Relaxed structures: Pnma Ru4Si3(001) on P-6m2 TaN(10-11)

4 cells of Ru4Si3(001) on 7 of TaN(10-11), with [010] along [10-1-2]; the film is strained by −0.9% and −4.2% in the plane and +3.1% along its normal. The learned potential PET-MAD placed the film on the substrate, for up to three pairs of terminations. DFT then relaxed up to 6 Å on each side of the interface, with the rest of the substrate held and the rest of the film rigid, and the same atoms of each slab alone.

The interface (49 N, 64 Ru, 48 Si and 49 Ta atoms), relaxed in r2SCAN+rVV10:
210
Lattice="0 7.6785 0 -10.2568 3.8392 0 0 0 43.2" pbc="T T F"
N -5.862 2.987 6.838
N -2.931 2.987 6.838
N -0.001 2.987 6.838
N -7.327 6.826 6.838
N -4.396 6.826 6.838
N -1.466 6.826 6.838
N -8.792 10.665 6.838
Ta -1.46 1.493 7.085
Ta -8.787 5.332 7.085
Ta -5.856 5.332 7.085
Ta -2.926 5.332 7.085
Ta -10.252 9.171 7.085
Ta -7.321 9.171 7.085
Ta -4.391 9.171 7.085
N 0.001 0.914 8.664
N -7.326 4.753 8.664
N -4.395 4.753 8.664
N -1.465 4.753 8.664
N -8.791 8.592 8.664
N -5.861 8.592 8.664
N -2.93 8.592 8.664
Ta -5.86 3.108 8.963
Ta -2.929 3.108 8.963
Ta -10.255 6.948 8.963
Ta -7.325 6.948 8.963
Ta -4.394 6.948 8.963
Ta -1.464 6.948 8.963
Ta -8.79 10.787 8.963
N -4.396 2.589 10.584
N -1.465 2.589 10.584
N -8.791 6.428 10.584
N -5.861 6.428 10.584
N -2.93 6.428 10.584
N 0 6.428 10.584
N -7.326 10.268 10.584
Ta 0.001 0.962 10.87
Ta -7.325 4.801 10.87
Ta -4.395 4.801 10.87
Ta -1.464 4.801 10.87
Ta -8.791 8.641 10.87
Ta -5.86 8.641 10.87
Ta -2.93 8.641 10.87
N -8.791 4.285 12.454
N -5.861 4.285 12.454
N -2.931 4.285 12.454
N 0 4.285 12.454
N -7.326 8.125 12.454
N -4.396 8.125 12.454
N -1.465 8.125 12.454
Ta -4.396 2.646 12.772
Ta -1.465 2.646 12.772
Ta -8.791 6.485 12.772
Ta -5.861 6.485 12.772
Ta -2.931 6.485 12.772
Ta 0 6.485 12.772
Ta -7.326 10.324 12.772
N -2.938 2.128 14.358
N 0 2.127 14.355
N -7.327 5.968 14.37
N -4.397 5.967 14.365
N -1.464 5.967 14.354
N -8.79 9.81 14.361
N -5.863 9.809 14.367
Ta -8.792 4.329 14.677
Ta -5.862 4.331 14.683
Ta -2.932 4.327 14.672
Ta -10.253 8.166 14.672
Ta -7.326 8.166 14.682
Ta -4.402 8.165 14.679
Ta -1.472 8.167 14.673
N -1.463 3.812 16.235
N -7.328 3.827 16.265
N -4.395 3.82 16.292
N -8.783 7.652 16.283
N -5.869 7.655 16.272
N -2.936 7.652 16.262
N -0.016 7.657 16.268
Ta -2.954 2.18 16.579
Ta -0.02 2.167 16.563
Ta -7.325 6.012 16.603
Ta -4.376 5.999 16.585
Ta -1.448 6.006 16.57
Ta -8.784 9.852 16.583
Ta -5.873 9.864 16.596
N -1.533 1.705 18.067
N -8.892 5.485 18.103
N -5.792 5.523 18.136
N -2.835 5.491 18.091
N -10.209 9.329 18.122
N -4.445 9.324 18.118
N -7.32 9.394 18.11
Ta -1.379 3.83 18.485
Ta -7.416 3.891 18.513
Ta -8.77 7.663 18.548
Ta -5.841 7.674 18.523
Ta -2.975 7.681 18.5
Ta -0.062 7.691 18.522
Ta -4.41 3.848 18.591
Si -2.453 5.684 20.137
Si -7.419 9.575 20.119
Si -2.058 1.886 20.198
Ru -9.783 9.57 20.247
Ru -4.503 1.72 20.261
Ru -9.629 5.784 20.261
Ru -4.788 5.92 20.31
Si -7.259 5.749 20.447
Ru -1.423 7.585 21.05
Ru -6.339 3.745 21.082
Ru -1.368 3.852 21.12
Ru -6.614 7.755 21.203
Si -4.067 3.79 21.591
Si -9.4 3.817 21.705
Si -9.263 7.691 21.755
Si -4.234 7.655 21.888
Ru -2.903 1.917 22.506
Ru -2.963 5.704 22.468
Ru -8.066 9.691 22.476
Ru -8.07 5.664 22.568
Ru -0.366 1.887 22.912
Ru -0.371 5.733 22.922
Ru -5.485 9.568 22.947
Ru -5.504 5.729 22.954
Si -6.699 3.801 23.701
Si -1.574 3.821 23.692
Si -1.57 7.645 23.651
Si -6.686 7.66 23.729
Ru -3.927 3.815 24.231
Ru -9.046 7.647 24.219
Ru -9.068 3.817 24.267
Ru -3.908 7.65 24.258
Ru -2.081 1.892 25.209
Ru -7.215 5.733 25.218
Ru -2.078 5.737 25.223
Ru -7.219 9.569 25.208
Si -4.723 1.898 25.312
Si -9.866 5.743 25.302
Si -4.714 5.729 25.318
Si -9.86 9.561 25.302
Si -8.024 3.82 26.483
Si -2.896 3.82 26.483
Si -8.024 7.659 26.483
Si -2.896 7.659 26.483
Ru -5.579 3.811 26.628
Ru -0.45 3.811 26.628
Ru -5.579 7.65 26.628
Ru -0.45 7.65 26.628
Ru -3.763 1.895 27.614
Ru -8.891 5.734 27.614
Ru -3.763 5.734 27.614
Ru -8.891 9.573 27.614
Si -1.319 1.886 27.758
Si -6.447 5.725 27.758
Si -1.319 5.725 27.758
Si -6.447 9.564 27.758
Si -9.776 3.813 28.926
Si -4.647 3.813 28.926
Si -9.776 7.652 28.926
Si -4.647 7.652 28.926
Ru -7.291 3.81 29.03
Ru -2.163 3.81 29.03
Ru -7.291 7.649 29.03
Ru -2.163 7.649 29.03
Ru -0.314 1.892 29.997
Ru -5.442 5.732 29.997
Ru -0.314 5.732 29.997
Ru -5.442 9.571 29.997
Si -2.69 1.893 30.526
Si -7.818 5.733 30.526
Si -2.69 5.733 30.526
Si -7.818 9.572 30.526
Ru -9.012 3.814 31.303
Ru -3.883 3.814 31.303
Ru -9.012 7.654 31.303
Ru -3.883 7.654 31.303
Ru -6.443 3.813 31.751
Ru -1.315 3.813 31.751
Ru -6.443 7.653 31.751
Ru -1.315 7.653 31.751
Si -0.14 1.893 32.571
Si -5.269 5.732 32.571
Si -0.14 5.732 32.571
Si -5.269 9.571 32.571
Ru -2.879 1.893 33.024
Ru -8.007 5.732 33.024
Ru -2.879 5.732 33.024
Ru -8.007 9.572 33.024
Ru -9.831 3.814 33.976
Ru -4.703 3.813 33.976
Ru -9.831 7.653 33.976
Ru -4.703 7.653 33.976
Si -7.226 3.813 34.112
Si -2.098 3.813 34.112
Si -7.226 7.652 34.112
Si -2.098 7.652 34.112
Si -3.881 1.894 35.333
Ru -1.203 1.894 35.323
Si -9.01 5.734 35.333
Ru -6.331 5.734 35.323
Si -3.881 5.734 35.333
Ru -1.203 5.734 35.323
Si -9.01 9.573 35.333
Ru -6.331 9.573 35.323
Ru -8.108 3.813 36.379
Si -5.409 3.816 36.419
Ru -2.98 3.813 36.379
Si -0.281 3.816 36.419
Ru -8.108 7.652 36.379
Si -5.409 7.655 36.419
Ru -2.98 7.652 36.379
Si -0.281 7.655 36.419

The strained slab of Pnma Ru4Si3(001) alone (64 Ru and 48 Si atoms), relaxed in r2SCAN+rVV10:
112
Lattice="0 7.6785 0 -10.2568 3.8392 0 0 0 30.24" pbc="T T F"
Si -2.26 1.877 6.982
Si -7.377 5.821 6.997
Si -2.256 5.753 6.982
Si -7.384 9.481 6.995
Ru -4.692 1.95 7.17
Ru -9.818 5.728 7.169
Ru -4.692 5.671 7.172
Ru -9.82 9.572 7.168
Ru -6.673 3.81 7.923
Ru -1.455 3.813 7.962
Ru -6.386 7.654 8.028
Ru -1.402 7.655 7.979
Si -4.043 7.649 8.445
Si -9.263 3.808 8.518
Si -9.375 7.65 8.52
Si -4.253 3.81 8.574
Ru -2.972 1.902 9.331
Ru -2.971 5.723 9.332
Ru -8.1 5.783 9.325
Ru -8.098 9.516 9.324
Ru -0.408 1.885 9.77
Ru -5.536 5.683 9.77
Ru -0.407 5.724 9.772
Ru -5.536 9.605 9.774
Si -6.8 3.808 10.428
Si -1.608 3.807 10.474
Si -6.73 7.646 10.489
Si -1.653 7.647 10.452
Ru -9.105 3.809 11.019
Ru -3.939 3.81 11.049
Ru -4.003 7.648 11.022
Ru -9.102 7.648 11.052
Ru -2.123 1.879 12.027
Ru -7.253 5.728 12.026
Ru -2.124 5.744 12.026
Ru -7.254 9.572 12.025
Si -4.761 1.894 12.133
Si -9.889 5.722 12.132
Si -4.763 5.726 12.131
Si -9.888 9.576 12.132
Si -8.064 3.815 13.291
Si -2.935 3.815 13.291
Si -8.064 7.655 13.291
Si -2.935 7.655 13.291
Ru -5.619 3.807 13.436
Ru -0.49 3.807 13.436
Ru -5.619 7.646 13.436
Ru -0.49 7.646 13.436
Ru -3.803 1.891 14.422
Ru -8.931 5.73 14.422
Ru -3.803 5.73 14.422
Ru -8.931 9.569 14.422
Si -1.359 1.881 14.566
Si -6.487 5.721 14.566
Si -1.359 5.721 14.566
Si -6.487 9.56 14.566
Si -9.816 3.808 15.734
Si -4.687 3.808 15.734
Si -9.816 7.647 15.734
Si -4.687 7.647 15.734
Ru -7.331 3.806 15.838
Ru -2.203 3.806 15.838
Ru -7.331 7.645 15.838
Ru -2.203 7.645 15.838
Ru -0.353 1.888 16.805
Ru -5.482 5.727 16.805
Ru -0.353 5.728 16.805
Ru -5.482 9.567 16.805
Si -2.73 1.889 17.334
Si -7.858 5.728 17.334
Si -2.73 5.728 17.334
Si -7.858 9.567 17.334
Ru -9.052 3.81 18.112
Ru -3.923 3.81 18.112
Ru -9.052 7.649 18.112
Ru -3.923 7.649 18.112
Ru -6.483 3.809 18.558
Ru -1.355 3.809 18.558
Ru -6.483 7.648 18.558
Ru -1.355 7.648 18.558
Si -0.18 1.888 19.379
Si -5.309 5.728 19.379
Si -0.18 5.728 19.379
Si -5.309 9.567 19.379
Ru -2.919 1.889 19.832
Ru -8.047 5.728 19.832
Ru -2.919 5.728 19.832
Ru -8.047 9.567 19.832
Ru -9.871 3.809 20.784
Ru -4.742 3.809 20.784
Ru -9.871 7.648 20.784
Ru -4.742 7.648 20.784
Si -7.266 3.809 20.92
Si -2.138 3.809 20.92
Si -7.266 7.648 20.92
Si -2.138 7.648 20.92
Si -3.921 1.89 22.141
Ru -1.242 1.89 22.131
Si -9.05 5.729 22.141
Ru -6.371 5.729 22.131
Si -3.921 5.729 22.141
Ru -1.242 5.729 22.131
Si -9.05 9.569 22.141
Ru -6.371 9.569 22.131
Ru -8.148 3.809 23.187
Si -5.449 3.811 23.227
Ru -3.02 3.809 23.187
Si -0.321 3.811 23.227
Ru -8.148 7.648 23.187
Ru -3.02 7.648 23.187
Si -5.449 7.651 23.227
Si -0.321 7.651 23.227

The interface (49 N, 64 Ru, 48 Si and 49 Ta atoms), relaxed in r2SCAN+rVV10:
210
Lattice="0 7.6785 0 -10.2568 3.8392 0 0 0 43.2" pbc="T T F"
N -5.862 2.987 6.781
N -2.931 2.987 6.781
N -0.001 2.987 6.781
N -7.327 6.826 6.781
N -4.396 6.826 6.781
N -1.466 6.826 6.781
N -8.792 10.665 6.781
Ta -1.46 1.493 7.027
Ta -8.787 5.332 7.027
Ta -5.856 5.332 7.027
Ta -2.926 5.332 7.027
Ta -10.252 9.171 7.027
Ta -7.321 9.171 7.027
Ta -4.391 9.171 7.027
N 0.001 0.914 8.606
N -7.326 4.753 8.606
N -4.395 4.753 8.606
N -1.465 4.753 8.606
N -8.791 8.592 8.606
N -5.861 8.592 8.606
N -2.93 8.592 8.606
Ta -5.86 3.108 8.905
Ta -2.929 3.108 8.905
Ta -10.255 6.948 8.905
Ta -7.325 6.948 8.905
Ta -4.394 6.948 8.905
Ta -1.464 6.948 8.905
Ta -8.79 10.787 8.905
N -4.396 2.589 10.526
N -1.465 2.589 10.526
N -8.791 6.428 10.526
N -5.861 6.428 10.526
N -2.93 6.428 10.526
N 0 6.428 10.526
N -7.326 10.268 10.526
Ta 0.001 0.962 10.813
Ta -7.325 4.801 10.813
Ta -4.395 4.801 10.813
Ta -1.464 4.801 10.813
Ta -8.791 8.641 10.813
Ta -5.86 8.641 10.813
Ta -2.93 8.641 10.813
N -8.791 4.285 12.396
N -5.861 4.285 12.396
N -2.931 4.285 12.396
N 0 4.285 12.396
N -7.326 8.125 12.396
N -4.396 8.125 12.396
N -1.465 8.125 12.396
Ta -4.396 2.646 12.714
Ta -1.465 2.646 12.714
Ta -8.791 6.485 12.714
Ta -5.861 6.485 12.714
Ta -2.931 6.485 12.714
Ta 0 6.485 12.714
Ta -7.326 10.324 12.714
N -2.93 2.129 14.307
N -0.004 2.127 14.301
N -7.325 5.966 14.294
N -4.394 5.968 14.308
N -1.462 5.968 14.308
N -8.788 9.804 14.302
N -5.857 9.808 14.307
Ta -8.794 4.323 14.615
Ta -5.858 4.323 14.615
Ta -2.928 4.33 14.622
Ta -10.254 8.168 14.616
Ta -7.321 8.168 14.616
Ta -4.394 8.168 14.623
Ta -1.468 8.165 14.622
N -7.337 3.809 16.209
N -4.392 3.82 16.204
N -1.458 3.822 16.224
N -8.786 7.654 16.186
N -5.845 7.654 16.221
N -2.933 7.661 16.217
N -10.253 11.49 16.216
Ta -2.944 2.184 16.535
Ta -0.012 2.179 16.52
Ta -7.339 6.003 16.497
Ta -4.389 6.007 16.53
Ta -1.438 6.008 16.531
Ta -8.768 9.844 16.529
Ta -5.848 9.852 16.539
N -1.514 1.644 18.043
N -8.839 5.54 17.991
N -5.916 5.482 17.957
N -4.375 1.711 18.084
N -2.857 5.518 18.07
N -10.153 9.335 18.06
N -7.281 9.317 18.061
Ta -0.041 0.018 18.471
Ta -1.477 3.849 18.473
Ta -7.376 3.882 18.472
Ta -4.479 3.911 18.477
Ta -5.838 7.626 18.476
Ta -8.689 7.653 18.458
Ta -2.907 7.672 18.472
Si -4.456 1.865 20.075
Si -9.798 9.543 20.129
Ru -1.533 1.814 20.151
Si -9.408 5.743 20.247
Ru -6.808 9.55 20.161
Ru -6.823 5.818 20.336
Ru -1.889 5.834 20.251
Si -4.429 5.835 20.443
Ru -8.667 3.74 21.075
Ru -3.507 3.753 21.128
Ru -8.718 7.761 21.201
Ru -3.53 7.798 21.246
Si -6.037 3.805 21.308
Si -0.956 3.824 21.331
Si -0.855 7.65 21.425
Si -5.98 7.726 21.445
Si -7.861 5.771 22.543
Si -2.673 1.947 22.584
Ru -0.039 1.921 22.617
Ru -5.212 1.968 22.648
Si -2.69 5.759 22.58
Ru -0.085 5.753 22.62
Si -7.806 9.603 22.552
Ru -5.146 5.732 22.685
Ru -1.889 3.848 23.621
Ru -7.059 3.865 23.59
Ru -7.026 7.671 23.619
Ru -1.909 7.689 23.635
Si -9.825 3.841 24.191
Si -4.73 3.841 24.231
Si -9.822 7.675 24.185
Si -4.681 7.686 24.173
Ru -3.482 1.928 24.917
Ru -8.608 5.762 24.933
Ru -3.471 5.759 24.936
Ru -8.614 9.591 24.891
Ru -0.915 1.926 25.387
Ru -6.043 5.765 25.387
Ru -0.915 5.765 25.387
Ru -6.043 9.605 25.387
Si -7.242 3.847 26.162
Si -2.114 3.847 26.162
Si -7.242 7.686 26.162
Si -2.114 7.686 26.162
Ru -9.615 3.845 26.693
Ru -4.487 3.845 26.693
Ru -9.615 7.684 26.693
Ru -4.487 7.684 26.693
Ru -2.633 1.928 27.659
Ru -7.762 5.768 27.659
Ru -2.633 5.768 27.659
Ru -7.762 9.607 27.659
Si -0.15 1.925 27.768
Si -5.279 5.764 27.768
Si -0.15 5.764 27.768
Si -5.279 9.604 27.768
Si -8.607 3.853 28.933
Si -3.478 3.852 28.933
Si -8.607 7.692 28.933
Si -3.478 7.692 28.933
Ru -6.162 3.844 29.078
Ru -1.033 3.844 29.078
Ru -6.162 7.683 29.078
Ru -1.033 7.683 29.078
Ru -4.346 1.928 30.064
Ru -9.474 5.767 30.064
Ru -4.346 5.767 30.064
Ru -9.474 9.606 30.064
Si -1.902 1.919 30.208
Si -7.031 5.758 30.208
Si -1.902 5.758 30.208
Si -7.031 9.597 30.208
Si -5.231 3.846 31.376
Si -0.102 3.845 31.376
Si -5.231 7.685 31.376
Si -0.102 7.685 31.376
Ru -7.874 3.843 31.48
Ru -2.746 3.843 31.48
Ru -7.874 7.682 31.48
Ru -2.746 7.682 31.48
Ru -0.89 1.924 32.446
Ru -6.019 5.763 32.446
Ru -0.89 5.763 32.446
Ru -6.019 9.603 32.446
Si -3.243 1.923 33.015
Si -8.371 5.763 33.015
Si -3.243 5.763 33.015
Si -8.371 9.602 33.015
Ru -9.604 3.844 33.722
Ru -4.476 3.844 33.722
Ru -9.604 7.683 33.722
Ru -4.476 7.683 33.722
Ru -7.037 3.844 34.152
Ru -1.909 3.844 34.152
Ru -7.037 7.683 34.152
Ru -1.909 7.683 34.152
Si -0.709 1.924 35.013
Si -5.837 5.763 35.013
Si -0.709 5.763 35.013
Si -5.837 9.602 35.013
Ru -3.45 1.925 35.504
Ru -8.579 5.764 35.504
Ru -3.45 5.764 35.504
Ru -8.579 9.604 35.504
Ru -5.34 3.846 36.345
Ru -0.211 3.846 36.345
Ru -5.34 7.685 36.345
Ru -0.211 7.685 36.345
Si -7.761 3.846 36.503
Si -2.632 3.846 36.503
Si -7.761 7.686 36.503
Si -2.632 7.686 36.503

The strained slab of Pnma Ru4Si3(001) alone (64 Ru and 48 Si atoms), relaxed in r2SCAN+rVV10:
112
Lattice="0 7.6785 0 -10.2568 3.8392 0 0 0 30.24" pbc="T T F"
Si -4.453 1.901 6.941
Si -9.581 5.741 6.941
Si -4.453 5.741 6.941
Si -9.581 9.58 6.941
Ru -1.764 1.902 7.027
Ru -6.892 5.742 7.027
Ru -1.764 5.742 7.027
Ru -6.892 9.581 7.027
Ru -8.639 3.821 7.969
Ru -3.51 3.821 7.969
Ru -8.639 7.66 7.969
Ru -3.51 7.66 7.969
Si -5.985 3.821 8.087
Si -0.856 3.821 8.087
Si -5.985 7.661 8.087
Si -0.856 7.661 8.087
Si -2.663 1.903 9.303
Si -7.791 5.742 9.303
Si -2.663 5.742 9.303
Si -7.791 9.582 9.303
Ru -0.024 1.902 9.398
Ru -5.153 5.741 9.398
Ru -0.024 5.741 9.398
Ru -5.153 9.58 9.398
Ru -7.014 3.823 10.361
Ru -1.885 3.823 10.361
Ru -7.014 7.662 10.361
Ru -1.885 7.662 10.361
Si -9.785 3.82 10.899
Si -4.656 3.82 10.899
Si -9.785 7.659 10.899
Si -4.656 7.659 10.899
Ru -3.448 1.899 11.665
Ru -8.577 5.739 11.665
Ru -3.448 5.739 11.665
Ru -8.577 9.578 11.665
Ru -0.887 1.9 12.12
Ru -6.016 5.739 12.12
Ru -0.887 5.739 12.12
Ru -6.016 9.578 12.12
Si -7.215 3.82 12.895
Si -2.086 3.82 12.895
Si -7.215 7.659 12.895
Si -2.086 7.659 12.895
Ru -9.588 3.818 13.426
Ru -4.459 3.818 13.426
Ru -9.588 7.658 13.426
Ru -4.459 7.658 13.426
Ru -2.606 1.902 14.392
Ru -7.734 5.741 14.392
Ru -2.606 5.741 14.392
Ru -7.734 9.58 14.392
Si -0.123 1.899 14.501
Si -5.251 5.738 14.501
Si -0.123 5.738 14.501
Si -5.251 9.577 14.501
Si -8.579 3.826 15.666
Si -3.451 3.826 15.666
Si -8.579 7.665 15.666
Si -3.451 7.665 15.666
Ru -6.134 3.817 15.811
Ru -1.006 3.817 15.811
Ru -6.134 7.657 15.811
Ru -1.006 7.657 15.811
Ru -4.319 1.901 16.797
Ru -9.447 5.741 16.797
Ru -4.319 5.741 16.797
Ru -9.447 9.58 16.797
Si -1.875 1.892 16.941
Si -7.003 5.731 16.941
Si -1.875 5.731 16.941
Si -7.003 9.571 16.941
Si -5.203 3.819 18.109
Si -0.075 3.819 18.109
Si -5.203 7.658 18.109
Si -0.075 7.658 18.109
Ru -7.847 3.816 18.213
Ru -2.718 3.816 18.213
Ru -7.847 7.656 18.213
Ru -2.718 7.656 18.213
Ru -0.863 1.898 19.179
Ru -5.991 5.737 19.179
Ru -0.863 5.737 19.179
Ru -5.991 9.576 19.179
Si -3.215 1.897 19.748
Si -8.344 5.736 19.748
Si -3.215 5.736 19.748
Si -8.344 9.575 19.748
Ru -9.577 3.817 20.455
Ru -4.449 3.817 20.455
Ru -9.577 7.657 20.455
Ru -4.449 7.657 20.455
Ru -7.01 3.817 20.885
Ru -1.881 3.817 20.885
Ru -7.01 7.656 20.885
Ru -1.881 7.656 20.885
Si -0.681 1.898 21.746
Si -5.81 5.737 21.746
Si -0.681 5.737 21.746
Si -5.81 9.576 21.746
Ru -3.423 1.899 22.237
Ru -8.551 5.738 22.237
Ru -3.423 5.738 22.237
Ru -8.551 9.577 22.237
Ru -5.312 3.819 23.078
Ru -0.184 3.819 23.078
Ru -5.312 7.659 23.078
Ru -0.184 7.659 23.078
Si -7.733 3.82 23.235
Si -2.605 3.82 23.235
Si -7.733 7.659 23.235
Si -2.605 7.659 23.235

The interface (49 N, 64 Ru, 48 Si and 49 Ta atoms), relaxed in r2SCAN+rVV10:
210
Lattice="0 7.6785 0 -10.2568 3.8392 0 0 0 43.2" pbc="T T F"
N -5.862 2.987 6.821
N -2.931 2.987 6.821
N -0.001 2.987 6.821
N -7.327 6.826 6.821
N -4.396 6.826 6.821
N -1.466 6.826 6.821
N -8.792 10.665 6.821
Ta -1.46 1.493 7.068
Ta -8.787 5.332 7.068
Ta -5.856 5.332 7.068
Ta -2.926 5.332 7.068
Ta -10.252 9.171 7.068
Ta -7.321 9.171 7.068
Ta -4.391 9.171 7.068
N 0.001 0.914 8.646
N -7.326 4.753 8.646
N -4.395 4.753 8.646
N -1.465 4.753 8.646
N -8.791 8.592 8.646
N -5.861 8.592 8.646
N -2.93 8.592 8.646
Ta -5.86 3.108 8.945
Ta -2.929 3.108 8.945
Ta -10.255 6.948 8.945
Ta -7.325 6.948 8.945
Ta -4.394 6.948 8.945
Ta -1.464 6.948 8.945
Ta -8.79 10.787 8.945
N -4.396 2.589 10.566
N -1.465 2.589 10.566
N -8.791 6.428 10.566
N -5.861 6.428 10.566
N -2.93 6.428 10.566
N 0 6.428 10.566
N -7.326 10.268 10.566
Ta 0.001 0.962 10.853
Ta -7.325 4.801 10.853
Ta -4.395 4.801 10.853
Ta -1.464 4.801 10.853
Ta -8.791 8.641 10.853
Ta -5.86 8.641 10.853
Ta -2.93 8.641 10.853
N -8.791 4.285 12.437
N -5.861 4.285 12.437
N -2.931 4.285 12.437
N 0 4.285 12.437
N -7.326 8.125 12.437
N -4.396 8.125 12.437
N -1.465 8.125 12.437
Ta -4.396 2.646 12.754
Ta -1.465 2.646 12.754
Ta -8.791 6.485 12.754
Ta -5.861 6.485 12.754
Ta -2.931 6.485 12.754
Ta 0 6.485 12.754
Ta -7.326 10.324 12.754
N -2.927 2.127 14.339
N -10.252 5.971 14.347
N -7.327 5.968 14.349
N -4.4 5.965 14.339
N -1.465 5.967 14.338
N -5.86 9.807 14.344
N -8.79 9.806 14.356
Ta -8.79 4.327 14.665
Ta -5.865 4.326 14.66
Ta -2.933 4.326 14.653
Ta -10.255 8.167 14.661
Ta -7.327 8.169 14.663
Ta -4.394 8.165 14.651
Ta -1.459 8.167 14.655
N -2.927 7.648 16.225
N -7.33 3.818 16.264
N -4.394 3.81 16.251
N -1.478 3.816 16.253
N -8.789 7.664 16.259
N -5.856 7.658 16.255
N -10.24 11.495 16.257
Ta -1.489 6.007 16.544
Ta -2.912 2.165 16.553
Ta -10.238 6.022 16.573
Ta -7.336 6.024 16.577
Ta -4.407 6.012 16.557
Ta -8.785 9.846 16.586
Ta -5.836 9.847 16.56
N -4.31 1.654 18.029
N -2.995 5.534 18.047
N -1.416 1.646 18.078
N -5.894 5.484 18.075
N -0.093 5.482 18.057
N -8.757 5.551 18.127
N -7.247 9.352 18.108
Ta -7.298 3.836 18.515
Ta -4.426 3.826 18.514
Ta -1.524 3.863 18.502
Ta -5.851 7.694 18.493
Ta -2.847 7.677 18.497
Ta -10.238 11.503 18.482
Ta -8.868 7.736 18.552
Ru -0.939 1.86 20.174
Si -8.8 5.688 20.186
Ru -5.917 5.667 20.165
Si -3.502 5.779 20.246
Ru -0.842 5.845 20.211
Si -3.775 1.869 20.255
Ru -6.219 9.685 20.275
Si -8.701 9.744 20.428
Ru -2.705 3.817 21.234
Si -0.186 3.827 21.276
Ru -7.839 7.618 21.272
Si -5.368 7.671 21.358
Ru -2.654 7.703 21.437
Si -5.28 3.833 21.476
Ru -7.788 3.977 21.475
Si -0.173 7.716 21.515
Ru -4.445 1.909 22.538
Ru -4.404 5.782 22.533
Si -1.823 1.951 22.649
Ru -9.609 5.831 22.552
Si -1.849 5.758 22.629
Ru -9.536 9.581 22.576
Si -6.97 9.612 22.648
Si -6.918 5.82 22.691
Si -8.779 3.864 23.864
Ru -6.116 3.857 23.895
Si -3.648 3.855 23.875
Ru -1.047 3.881 23.855
Si -8.768 7.693 23.892
Ru -6.14 7.706 23.858
Si -3.635 7.692 23.868
Ru -1.003 7.679 23.893
Ru -2.836 1.936 24.907
Ru -7.968 5.774 24.914
Ru -2.846 5.779 24.921
Ru -7.955 9.622 24.918
Si -0.496 1.939 25.437
Si -5.63 5.779 25.461
Si -0.512 5.779 25.464
Si -5.625 9.62 25.462
Ru -9.563 3.859 26.2
Ru -4.435 3.859 26.2
Ru -9.563 7.698 26.2
Ru -4.435 7.698 26.2
Ru -7 3.856 26.655
Ru -1.871 3.856 26.655
Ru -7 7.696 26.655
Ru -1.871 7.695 26.655
Si -3.07 1.937 27.43
Si -8.198 5.777 27.43
Si -3.07 5.777 27.43
Si -8.198 9.616 27.43
Ru -0.315 1.936 27.962
Ru -5.443 5.775 27.962
Ru -0.315 5.775 27.962
Ru -5.443 9.614 27.962
Ru -8.718 3.858 28.928
Ru -3.59 3.858 28.928
Ru -8.718 7.698 28.928
Ru -3.59 7.698 28.928
Si -6.235 3.855 29.036
Si -1.107 3.855 29.036
Si -6.235 7.694 29.036
Si -1.107 7.694 29.036
Si -4.435 1.943 30.201
Si -9.563 5.783 30.201
Si -4.435 5.783 30.201
Si -9.563 9.622 30.201
Ru -1.99 1.935 30.346
Ru -7.118 5.774 30.346
Ru -1.99 5.774 30.346
Ru -7.118 9.613 30.346
Ru -5.302 3.858 31.333
Ru -0.174 3.858 31.333
Ru -5.302 7.697 31.333
Ru -0.174 7.697 31.333
Si -7.987 3.849 31.477
Si -2.858 3.849 31.477
Si -7.987 7.688 31.477
Si -2.858 7.688 31.477
Si -1.072 1.937 32.614
Si -6.2 5.776 32.614
Si -1.072 5.776 32.614
Si -6.2 9.616 32.614
Ru -3.7 1.934 32.735
Ru -8.828 5.774 32.735
Ru -3.7 5.774 32.735
Ru -8.828 9.613 32.735
Ru -6.999 3.856 33.703
Ru -1.871 3.855 33.703
Ru -6.999 7.695 33.703
Ru -1.871 7.695 33.703
Si -9.437 3.855 34.105
Si -4.308 3.855 34.105
Si -9.437 7.694 34.105
Si -4.308 7.694 34.105
Ru -0.347 1.936 34.965
Ru -5.476 5.776 34.965
Ru -0.347 5.776 34.965
Ru -5.476 9.615 34.965
Ru -2.91 1.934 35.461
Ru -8.038 5.773 35.461
Ru -2.91 5.773 35.461
Ru -8.038 9.613 35.461
Si -6.624 3.855 36.181
Si -1.495 3.855 36.181
Si -6.624 7.694 36.181
Si -1.495 7.694 36.181
Ru -9.348 3.853 36.469
Ru -4.22 3.853 36.469
Ru -9.348 7.693 36.469
Ru -4.22 7.693 36.469
